Relaxed structures from a DFT study of the (401)[010] symmetric tilt grain boundary in rutile SnO2

They can include metastable forms and reference structures, such as a clean host or a free molecule. Learned potentials proposed many of the starting structures, and made any amorphous part.

One form of the boundary (112 O and 56 Sn atoms), relaxed in r2SCAN:
168
Lattice="4.7596 0 0 0 13.6588 0 -0.0733 5.6612 31.6479" pbc="T T T"
Sn 0 0 0
O 3.303 10.128 0.173
O 0.935 11.825 0.238
Sn 2.38 8.312 0.505
O 3.831 4.842 0.891
O 1.475 6.508 0.928
Sn 0 3.025 1.179
O 3.321 13.151 1.349
O 0.932 1.197 1.428
Sn 2.38 11.311 1.592
O 3.871 7.787 1.858
O 1.45 9.482 1.901
Sn 0.003 5.995 2.321
O 3.317 2.54 2.557
O 0.933 4.194 2.622
Sn 2.39 0.707 2.765
O 3.84 10.79 2.917
O 1.458 12.527 2.982
Sn 4.745 8.959 3.281
O 3.309 5.493 3.763
O 0.858 7.151 3.797
Sn 2.37 3.692 4.017
O 3.815 13.874 4.121
O 1.439 1.888 4.21
Sn 0.011 12.019 4.289
O 3.15 8.39 4.513
O 0.946 10.168 4.589
Sn 2.373 6.632 5.201
O 3.805 3.211 5.437
O 1.351 4.874 5.446
Sn 0.005 1.397 5.578
O 3.3 11.517 5.55
O 0.925 13.228 5.686
Sn 2.396 9.64 5.939
O 1.706 7.758 6.844
O 4.092 9.174 6.821
Sn 0.025 4.322 6.923
O 3.555 5.966 6.907
Sn 2.415 12.689 6.903
O 1.057 2.503 7.024
O 3.375 14.491 6.95
O 1.417 10.885 7.178
Sn 4.637 10.225 8.341
O 3.607 11.936 8.445
Sn 2.354 1.84 8.496
O 3.604 3.482 8.506
O 1.053 5.193 8.533
O 1.431 13.587 8.46
Sn 2.537 6.852 8.555
O 3.512 8.807 9.331
O 1.211 10.719 9.758
O 1.036 2.421 9.977
Sn 2.362 12.549 9.955
O 3.338 14.373 10.01
Sn -0.002 4.238 10.094
O 3.511 5.877 10.169
O 1.472 7.562 10.277
Sn 2.312 9.427 10.858
O 3.321 11.242 11.184
O 0.913 13.072 11.223
Sn -0.025 14.91 11.363
O 3.768 3.066 11.551
O 1.304 4.721 11.605
Sn 2.332 6.474 11.831
O 3.266 8.258 12.233
O 0.913 9.973 12.27
Sn 4.726 11.828 12.552
O 3.754 13.661 12.77
O 1.387 15.375 12.768
Sn 2.341 3.514 12.975
O 3.294 5.321 13.241
O 0.895 7.007 13.242
Sn 4.711 8.809 13.62
O 3.783 10.634 13.929
O 1.411 12.352 13.895
Sn 2.351 14.178 14.173
O 0.922 4.011 14.402
O 3.299 15.998 14.413
Sn -0.027 5.813 14.66
O 3.792 7.618 15.002
O 1.403 9.342 14.982
Sn 2.343 11.167 15.288
O 3.286 12.988 15.588
O 0.907 14.675 15.561
Sn -0.037 2.831 15.824
O 3.779 4.645 16.086
O 1.401 6.332 16.06
Sn 2.343 8.153 16.36
O 0.894 11.702 16.646
O 3.283 9.978 16.666
Sn 4.713 13.507 16.988
O 1.388 3.322 17.235
O 3.764 15.309 17.246
Sn 2.336 5.142 17.475
O 0.903 8.686 17.718
O 3.276 6.968 17.753
Sn -0.025 10.511 18.028
O 3.791 12.313 18.406
O 1.393 13.999 18.407
Sn 2.345 15.806 18.673
O 3.299 3.945 18.88
O 0.933 5.659 18.877
Sn -0.04 7.492 19.096
O 3.773 9.348 19.377
O 1.42 11.062 19.415
Sn 2.354 12.846 19.817
O 3.382 14.599 20.043
O 0.918 16.254 20.096
Sn 4.712 4.41 20.285
O 3.774 6.248 20.424
O 1.366 8.078 20.464
Sn 2.374 9.893 20.79
O 3.214 11.758 21.371
O 1.176 13.443 21.479
O 1.348 4.947 21.637
Sn 4.688 15.082 21.554
Sn 2.324 6.771 21.693
O 3.65 16.899 21.671
O 3.476 8.601 21.89
O 1.174 10.513 22.317
Sn 2.149 12.468 23.093
O 3.633 14.127 23.115
O 1.083 15.838 23.141
O 3.256 5.733 23.188
O 1.079 7.384 23.203
Sn 2.333 17.48 23.152
Sn 0.049 9.095 23.307
O 3.269 8.435 24.47
O 3.629 16.817 24.624
O 1.312 4.829 24.698
Sn 2.271 6.631 24.745
O 1.131 13.354 24.741
Sn 4.662 14.998 24.725
O 0.594 10.146 24.826
O 2.98 11.562 24.804
Sn 2.291 9.68 25.709
O 3.762 6.092 25.962
O 1.386 7.803 26.098
Sn 4.681 17.923 26.07
O 3.335 14.446 26.202
O 0.882 16.109 26.211
Sn 2.314 12.688 26.447
O 3.741 9.152 27.059
O 1.537 10.93 27.135
Sn 4.675 7.301 27.359
O 3.247 17.433 27.437
O 0.871 5.446 27.527
Sn 2.316 15.628 27.631
O 3.828 12.169 27.851
O 1.377 13.827 27.885
Sn -0.058 10.361 28.366
O 3.228 6.793 28.666
O 0.847 8.53 28.731
Sn 2.296 18.613 28.883
O 3.753 15.126 29.026
O 1.369 16.78 29.091
Sn 4.684 13.325 29.327
O 3.237 9.838 29.747
O 0.815 11.533 29.79
Sn 2.306 8.009 30.056
O 3.755 18.123 30.22
O 1.366 6.169 30.299
Sn 4.686 16.295 30.469
O 3.211 12.812 30.72
O 0.855 14.478 30.757
Sn 2.307 11.008 31.143
O 3.751 7.495 31.41
O 1.383 9.192 31.475

One form of the boundary (112 O and 56 Sn atoms), relaxed in r2SCAN:
168
Lattice="4.7596 0 0 0 13.6588 0 -0.0013 5.9824 31.6197" pbc="T T T"
Sn 0 0 0
O 3.314 10.129 0.185
O 0.938 11.828 0.237
Sn 2.38 8.313 0.501
O 3.826 4.837 0.895
O 1.463 6.513 0.916
Sn 4.759 3.02 1.183
O 0.938 1.193 1.422
O 3.325 13.151 1.359
Sn 2.383 11.316 1.59
O 3.856 7.786 1.871
O 1.45 9.491 1.899
Sn 0.005 5.994 2.325
O 3.327 2.526 2.567
O 0.945 4.196 2.607
Sn 2.385 0.7 2.774
O 3.822 10.789 2.945
O 1.452 12.514 2.989
Sn 4.752 8.961 3.269
O 3.317 5.504 3.758
O 0.904 7.171 3.766
Sn 2.37 3.697 4.017
O 1.422 1.887 4.19
O 3.788 13.836 4.151
Sn 0.008 12.007 4.306
O 3.244 8.404 4.594
O 0.932 10.148 4.615
Sn 2.368 6.634 5.213
O 3.801 3.224 5.423
O 1.357 4.878 5.427
Sn 0.004 1.402 5.577
O 3.377 11.437 5.667
O 0.947 13.221 5.671
Sn 2.386 9.624 5.953
O 1.665 7.816 6.8
Sn 0.009 4.346 6.92
O 3.619 6.09 6.852
Sn 2.417 12.708 6.918
O 3.37 14.501 6.931
O 1.042 2.5 6.984
O 1.361 10.889 7.142
O 3.866 9.026 7.227
Sn 2.332 1.909 8.471
O 3.562 3.51 8.473
O 1.004 5.12 8.475
Sn 3.035 7.363 8.461
Sn 4.708 10.365 8.451
O 3.622 12.014 8.456
O 1.446 13.634 8.459
O 3.874 9.021 9.683
O 1.371 10.883 9.749
O 1.039 2.492 9.963
Sn 0.006 4.336 10.026
Sn 2.415 12.706 9.998
O 3.366 14.499 10.007
O 3.619 6.081 10.087
O 1.668 7.807 10.109
Sn 2.387 9.62 10.948
O 3.373 11.436 11.245
O 0.934 13.216 11.235
Sn 0.002 15.054 11.371
O 3.8 3.214 11.531
O 1.353 4.859 11.524
Sn 2.365 6.618 11.706
O 3.236 8.396 12.31
O 0.922 10.146 12.266
Sn 0.007 12.011 12.606
O 3.794 13.838 12.8
O 1.425 15.529 12.768
Sn 2.368 3.679 12.94
O 0.905 7.154 13.146
O 3.312 5.489 13.18
Sn 4.751 8.956 13.609
O 1.474 12.522 13.902
O 3.829 10.791 13.952
Sn 2.389 14.357 14.198
O 0.952 4.164 14.366
O 3.329 16.176 14.407
Sn 0.006 5.965 14.59
O 1.456 9.503 14.948
O 3.861 7.773 15.005
Sn 2.385 11.336 15.302
O 3.318 13.159 15.619
O 0.935 14.831 15.572
Sn -0.001 2.991 15.81
O 3.824 4.81 16.048
O 1.441 6.482 16
Sn 2.373 8.305 16.318
O 0.897 11.869 16.615
O 3.302 10.138 16.672
Sn 4.753 13.676 17.029
O 1.43 3.466 17.213
O 3.807 15.477 17.254
Sn 2.369 5.284 17.421
O 3.284 7.12 17.717
O 0.93 8.851 17.668
Sn 0.007 10.686 18.01
O 1.446 14.152 18.44
O 3.853 12.488 18.474
Sn 2.39 15.963 18.68
O 0.964 5.804 18.819
O 3.334 4.112 18.851
Sn 4.751 7.63 19.014
O 1.522 11.246 19.31
O 3.836 9.495 19.354
Sn 2.393 13.023 19.913
O 3.405 14.782 20.096
O 0.958 16.427 20.088
Sn 4.757 4.587 20.249
O 3.824 6.425 20.385
O 1.386 8.205 20.375
Sn 2.371 10.021 20.672
O 3.09 11.834 21.51
O 1.139 13.56 21.533
O 1.392 5.142 21.613
Sn 2.343 6.935 21.622
Sn 4.752 15.305 21.594
O 3.719 17.149 21.656
O 3.388 8.758 21.871
O 0.885 10.621 21.937
O 3.754 14.522 23.144
O 1.196 16.131 23.147
Sn 2.426 17.732 23.149
O 3.313 6.007 23.161
O 1.137 7.627 23.164
Sn 0.051 9.276 23.168
Sn 1.723 12.278 23.159
O 0.893 10.615 24.393
O 3.397 8.752 24.477
O 3.717 17.141 24.636
O 1.388 5.141 24.688
Sn 2.341 6.934 24.702
Sn 4.749 15.295 24.699
O 3.093 11.825 24.819
O 1.14 13.551 24.768
Sn 2.373 10.017 25.667
O 3.812 6.42 25.949
O 1.381 8.205 25.953
Sn 4.754 18.239 26.043
O 3.402 14.763 26.193
O 0.957 16.417 26.197
Sn 2.391 13.007 26.407
O 3.826 9.493 27.005
O 1.514 11.237 27.026
Sn 4.75 7.634 27.313
O 3.336 17.754 27.43
O 0.97 5.805 27.469
Sn 2.389 15.944 27.602
O 3.854 12.47 27.854
O 1.441 14.137 27.862
Sn 0.007 10.68 28.351
O 3.306 7.127 28.63
O 0.936 8.852 28.674
Sn 2.373 18.941 28.846
O 3.813 15.445 29.013
O 1.432 17.115 29.053
Sn 4.753 13.647 29.294
O 3.308 10.15 29.721
O 0.902 11.855 29.749
Sn 2.375 8.325 30.03
O 3.82 18.449 30.198
O 1.433 6.491 30.261
Sn -0.001 16.621 30.436
O 3.295 13.128 30.704
O 0.932 14.804 30.725
Sn 2.379 11.328 31.119
O 3.821 7.814 31.383
O 1.444 9.512 31.435

One form of the boundary (112 O and 56 Sn atoms), relaxed in r2SCAN:
168
Lattice="4.7596 0 0 0 13.6588 0 -0.0112 5.976 31.5078" pbc="T T T"
Sn 0 0 0
O 3.309 10.129 0.189
O 0.94 11.83 0.245
Sn 2.379 8.311 0.516
O 3.819 4.838 0.892
O 1.455 6.51 0.904
Sn 4.757 3.024 1.164
O 0.934 1.195 1.422
O 3.325 13.144 1.359
Sn 2.382 11.308 1.604
O 3.85 7.798 1.89
O 1.442 9.489 1.905
Sn 4.758 6.003 2.318
O 3.329 2.522 2.552
O 0.931 4.197 2.601
Sn 2.387 0.696 2.764
O 3.827 10.779 2.953
O 1.45 12.517 2.993
Sn 0.003 8.952 3.306
O 3.315 5.516 3.755
O 0.916 7.156 3.754
Sn 2.374 3.714 3.976
O 1.436 1.896 4.183
O 3.78 13.825 4.153
Sn 0.012 11.988 4.312
O 3.242 8.407 4.63
O 0.965 10.155 4.621
Sn 2.369 6.645 5.248
O 3.808 3.22 5.373
Sn 0.011 1.41 5.544
O 1.422 4.853 5.461
O 3.404 11.415 5.694
O 0.944 13.237 5.66
Sn 2.372 9.578 6.022
O 1.5 7.814 6.722
Sn 4.726 4.351 6.842
O 3.777 6.165 6.76
Sn 2.432 12.737 6.877
O 3.365 14.545 6.899
O 1.018 2.544 6.988
O 1.395 10.932 7.14
O 4 9.046 7.195
Sn 2.336 1.923 8.442
O 3.53 3.578 8.444
O 0.843 5.354 8.448
Sn 4.673 7.28 8.444
Sn 4.692 10.476 8.421
O 3.65 12.12 8.429
O 1.456 13.661 8.431
O 4 9.041 9.655
O 1.401 10.922 9.694
O 1.016 2.534 9.903
Sn 4.72 4.338 10.045
Sn 2.427 12.731 9.981
O 3.359 14.54 9.982
O 3.772 6.152 10.131
O 1.495 7.798 10.127
Sn 2.368 9.569 10.822
O 3.396 11.41 11.161
O 0.931 13.227 11.192
Sn 0.007 15.057 11.344
O 1.412 4.833 11.433
O 3.803 3.206 11.522
Sn 2.357 6.628 11.618
O 3.229 8.395 12.216
O 0.95 10.148 12.204
Sn 0.007 11.985 12.546
O 3.782 13.821 12.737
O 1.431 15.535 12.72
Sn 2.368 3.691 12.918
O 3.303 5.497 13.128
O 0.908 7.138 13.1
Sn 4.754 8.946 13.523
O 3.824 10.777 13.89
O 1.463 12.517 13.852
Sn 2.388 14.343 14.146
O 0.935 4.168 14.311
O 3.325 16.165 14.36
Sn 4.751 5.977 14.54
O 3.847 7.782 14.934
O 1.446 9.498 14.888
Sn 2.381 11.322 15.245
O 0.935 14.83 15.516
O 3.32 13.149 15.556
Sn -0.006 2.988 15.754
O 3.813 4.805 15.992
O 1.428 6.486 15.951
Sn 2.367 8.313 16.263
O 3.302 10.137 16.62
O 0.902 11.853 16.573
Sn -0.002 13.658 16.968
O 1.423 3.47 17.148
O 3.814 15.467 17.197
Sn 2.361 5.291 17.362
O 0.924 8.858 17.618
O 3.286 7.118 17.656
Sn -0.006 10.689 17.985
O 3.84 12.496 18.408
O 1.446 14.138 18.38
Sn 2.381 15.943 18.59
O 3.317 4.1 18.788
O 0.966 5.814 18.77
Sn 4.741 7.649 18.962
O 3.799 9.486 19.304
O 1.519 11.24 19.291
Sn 2.392 13.007 19.89
O 0.945 16.428 19.986
O 3.336 14.802 20.075
Sn 4.741 4.578 20.163
O 3.817 6.407 20.315
O 1.353 8.225 20.347
Sn 2.381 10.065 20.686
O 3.254 11.836 21.381
O 0.976 13.483 21.376
O 1.389 5.095 21.526
Sn 2.321 6.904 21.527
Sn 0.029 15.297 21.463
O 3.733 17.101 21.605
O 3.347 8.713 21.814
O 0.748 10.594 21.853
O 3.292 5.973 23.077
O 1.099 7.515 23.079
Sn 0.056 9.159 23.087
Sn 0.075 12.355 23.064
O 3.906 14.281 23.06
O 1.218 16.057 23.064
Sn 2.412 17.712 23.066
O 0.749 10.589 24.312
O 3.353 8.702 24.367
O 3.73 17.091 24.52
O 1.383 5.09 24.609
Sn 2.317 6.898 24.631
O 0.972 13.47 24.748
Sn 0.022 15.284 24.666
O 3.248 11.82 24.786
Sn 2.376 10.057 25.485
O 3.805 6.397 25.848
O 1.345 8.219 25.814
O 3.326 14.782 26.047
Sn 4.737 18.225 25.964
O 0.941 16.414 26.134
Sn 2.379 12.99 26.259
O 3.783 9.479 26.887
O 1.506 11.228 26.878
Sn 4.737 7.647 27.196
O 3.312 17.738 27.325
O 0.968 5.81 27.355
Sn 2.374 15.921 27.532
O 3.833 12.478 27.754
O 1.434 14.118 27.753
Sn 4.746 10.683 28.202
O 3.298 7.118 28.515
O 0.922 8.856 28.555
Sn 2.362 18.938 28.744
O 3.817 15.437 28.907
O 1.419 17.113 28.956
Sn -0.009 13.632 29.19
O 3.307 10.145 29.603
O 0.898 11.837 29.618
Sn 2.367 8.327 29.904
O 1.423 6.49 30.149
O 3.815 18.44 30.086
Sn -0.008 16.611 30.343
O 3.293 13.125 30.604
O 0.929 14.797 30.616
Sn 2.369 11.324 30.992
O 3.808 7.805 31.263
O 1.439 9.506 31.319

One form of the boundary (112 O and 56 Sn atoms), relaxed in r2SCAN:
168
Lattice="4.7596 0 0 0 13.6588 0 -0.2129 -5.1731 31.5909" pbc="T T T"
Sn 0 6.829 0
O 1.434 3.328 0.196
O 3.824 5.009 0.234
Sn 2.377 1.508 0.505
O 0.917 11.622 0.841
O 3.301 13.341 0.874
Sn -0.004 9.813 1.219
O 1.432 6.349 1.387
O 3.813 8.004 1.453
Sn 2.372 4.525 1.599
O 0.931 0.949 1.854
O 3.3 2.695 1.899
Sn -0.008 12.791 2.23
O 1.447 9.344 2.63
O 3.811 10.994 2.623
Sn 2.368 7.527 2.85
O 0.951 4.02 2.978
O 3.306 5.708 3.04
Sn 0.014 2.176 3.207
O 3.835 0.341 3.575
O 1.443 12.217 3.624
Sn 2.418 10.458 4.13
O 0.947 7.047 4.254
O 3.351 8.669 4.319
Sn -0.008 5.236 4.384
O 1.428 1.614 4.547
O 3.84 3.382 4.571
Sn 2.388 -0.236 4.898
O 3.425 11.679 5.486
O 0.98 9.992 5.611
O 1.409 4.654 5.727
Sn 2.392 2.873 5.844
Sn -0.022 8.194 5.79
O 3.793 6.36 5.856
O 3.268 0.987 6.221
O 1.158 -0.805 6.569
Sn 0.073 11.149 7.145
O 3.456 3.971 7.24
Sn 2.344 5.744 7.172
O 1.381 7.565 7.156
O 3.722 9.32 7.258
O 1.164 2.276 7.363
Sn 2.124 0.564 7.823
O 3.732 1.396 8.704
Sn 4.682 3.272 8.7
O 1.111 4.937 8.695
O 3.244 6.647 8.761
Sn 2.372 8.57 8.759
O 1.189 10.218 8.82
O 4.026 12.006 8.907
O 1.631 -0.453 9.328
Sn -0.068 0.261 10.046
O 0.897 2.126 10.129
O 3.321 3.837 10.113
Sn 2.254 5.633 10.295
O 1.313 7.452 10.338
O 3.661 9.097 10.286
Sn 4.681 10.86 10.531
O 3.224 0.784 11.295
O 0.548 -1.061 11.452
Sn 2.305 2.628 11.47
O 3.72 6.132 11.606
O 1.326 4.443 11.68
Sn 4.659 7.937 11.757
O 3.074 11.383 11.945
O 0.805 9.743 12.022
Sn 2.241 -0.47 12.553
O 1.304 1.379 12.82
O 3.71 3.128 12.829
Sn 4.661 4.952 13.047
O 0.849 6.774 13.226
O 3.213 8.432 13.157
Sn 2.281 10.234 13.451
O 3.705 0.067 13.921
O 1.411 -1.638 13.993
Sn 4.649 1.895 14.198
O 0.841 3.731 14.441
O 3.211 5.445 14.38
Sn 2.278 7.272 14.613
O 3.765 10.748 14.843
O 1.348 9.085 14.886
Sn 4.648 -1.107 15.307
O 0.823 0.712 15.612
O 3.215 2.411 15.564
Sn 2.273 4.243 15.795
O 1.332 6.075 16.027
O 3.723 7.774 15.979
Sn -0.101 9.593 16.284
O 0.782 -2.262 16.748
O 3.199 -0.599 16.705
Sn 2.269 1.214 16.978
O 1.336 3.04 17.211
O 3.706 4.755 17.15
Sn -0.102 6.59 17.393
O 3.136 10.123 17.598
O 0.841 8.418 17.67
Sn 2.266 -1.748 18.14
O 1.334 0.053 18.434
O 3.697 1.711 18.365
Sn -0.114 3.533 18.544
O 0.837 5.358 18.762
O 3.243 7.107 18.771
Sn 2.305 8.956 19.038
O 1.473 -2.897 19.646
O 3.741 -1.257 19.569
Sn -0.112 0.549 19.834
O 3.221 4.043 19.911
O 0.827 2.354 19.985
Sn 2.241 5.858 20.121
O 3.999 9.547 20.139
O 1.323 7.701 20.296
Sn -0.134 -2.374 21.06
O 0.886 -0.611 21.305
O 3.234 1.034 21.253
Sn 2.293 2.852 21.296
O 1.225 4.648 21.478
O 3.65 6.359 21.462
Sn -0.145 8.225 21.545
O 2.916 8.938 22.263
O 0.521 -3.52 22.684
O 3.358 -1.732 22.771
Sn 2.175 -0.084 22.832
O 1.303 1.838 22.83
O 3.436 3.549 22.896
Sn -0.135 5.214 22.891
O 0.815 7.09 22.887
Sn 2.422 7.922 23.768
O 3.383 6.21 24.228
O 0.825 -0.834 24.333
Sn 4.473 -2.663 24.446
O 3.166 0.921 24.435
Sn 2.203 2.742 24.419
O 1.091 4.514 24.351
O 3.388 9.29 25.022
O 1.279 7.499 25.37
O 0.754 2.126 25.735
Sn 2.155 5.613 25.747
Sn 4.569 0.291 25.801
O 3.138 3.831 25.864
O 3.566 -1.506 25.98
O 1.122 -3.193 26.105
Sn 2.159 8.722 26.693
O 0.707 5.103 27.02
O 3.119 6.872 27.044
Sn 4.555 3.25 27.207
O 1.196 -0.184 27.272
O 3.6 1.438 27.337
Sn 2.129 -1.973 27.461
O 3.103 -3.731 27.967
O 0.711 8.144 28.016
Sn 4.532 6.31 28.384
O 1.241 2.777 28.551
O 3.596 4.466 28.613
Sn 2.179 0.958 28.741
O 0.736 -2.508 28.968
O 3.1 -0.858 28.961
Sn 4.555 -4.306 29.361
O 1.247 5.791 29.692
O 3.616 7.537 29.737
Sn 2.175 3.961 29.991
O 0.733 0.482 30.138
O 3.115 2.137 30.204
Sn 4.551 -1.327 30.372
O 1.246 -4.856 30.717
O 3.63 -3.136 30.75
Sn 2.169 6.978 31.086
O 0.723 3.476 31.357
O 3.113 5.158 31.395
